Relaxed point defects in Tb5Ag2Sb (Pna21)

Each is one defect in a periodic cell, named by the atoms that it adds and removes. Nearby atoms may have rearranged, and its site needn't be the most stable one. Unless it was free, the lattice is the bulk crystal's, which may come from another functional.

One Sb vacancy (Ag16Sb7Tb40, net moment 2.6 μB), relaxed in r2SCAN+rVV10:
63
Lattice="0 7.0818 -9.5424 0 -14.1635 0 -12.5539 0 0" pbc="T T T"
Tb -1.738 3.032 -9.477
Sb -8.43 -3.104 -9.406
Ag -10.552 0.925 -9.274
Sb -2.283 -0.17 -9.126
Tb -11.753 -2.072 -8.978
Tb -5.471 -1.218 -8.977
Ag -4.762 2.264 -8.967
Tb -12.358 -7.37 -7.802
Tb -3.34 -5.946 -7.736
Tb -8.954 -7.945 -7.543
Ag -5.918 -7.333 -7.389
Ag -0.393 -4.384 -7.41
Tb -9.973 -4.742 -7.226
Tb -6.486 -4.263 -7.196
Tb -12.532 0.786 -7.154
Tb -2.606 -2.462 -7.055
Tb -8.937 -0.97 -7.087
Ag -12.265 3.892 -7.068
Ag -6.55 0.882 -7.014
Tb -2.533 4.771 -6.83
Tb -6.222 3.913 -6.678
Tb -9.57 2.783 -6.626
Tb -3.575 1.147 -6.531
Tb -11.821 -2.294 -5.362
Tb -5.549 -1.582 -5.39
Ag -8.377 -3.215 -5.098
Sb -4.201 -4.482 -4.984
Tb -1.21 -5.448 -4.871
Tb -7.594 -6.719 -4.834
Ag -1.839 -0.425 -4.797
Tb -11.058 -8.42 -4.749
Tb -4.436 -7.646 -4.703
Sb -10.492 0.574 -4.717
Ag -8.336 -9.662 -4.549
Sb -4.077 -10.795 -4.402
Tb -0.838 2.532 -4.265
Ag -1.493 -8.284 -4.213
Tb -7.166 1.391 -4.241
Tb -10.168 -4.935 -3.513
Tb -2.915 -2.406 -2.98
Tb -6.526 -3.971 -2.849
Tb -9.036 -1.326 -2.763
Ag -0.188 -3.639 -2.662
Ag -5.978 -0.926 -2.629
Tb -12.415 -0.532 -2.455
Tb -9.94 -11.548 -2.363
Tb -6.395 -10.087 -2.337
Ag -12.265 -9.639 -2.289
Tb -3.743 1.077 -2.334
Ag -6.271 -7.098 -2.219
Tb -3.685 -5.818 -2.024
Tb -2.778 -9.443 -1.799
Tb -9.266 -7.979 -1.847
Tb -0.11 -6.673 -1.784
Tb -0.818 -12.08 -0.658
Tb -7.191 -13.174 -0.543
Ag -10.392 -13.863 -0.393
Tb -10.945 -3.201 -0.266
Sb -2.076 -0.867 -0.285
Sb -7.847 -2.585 -0.166
Tb -4.885 -1.968 -0.135
Ag -4.491 -11.15 -0.045
Tb -7.726 -5.585 -0.013
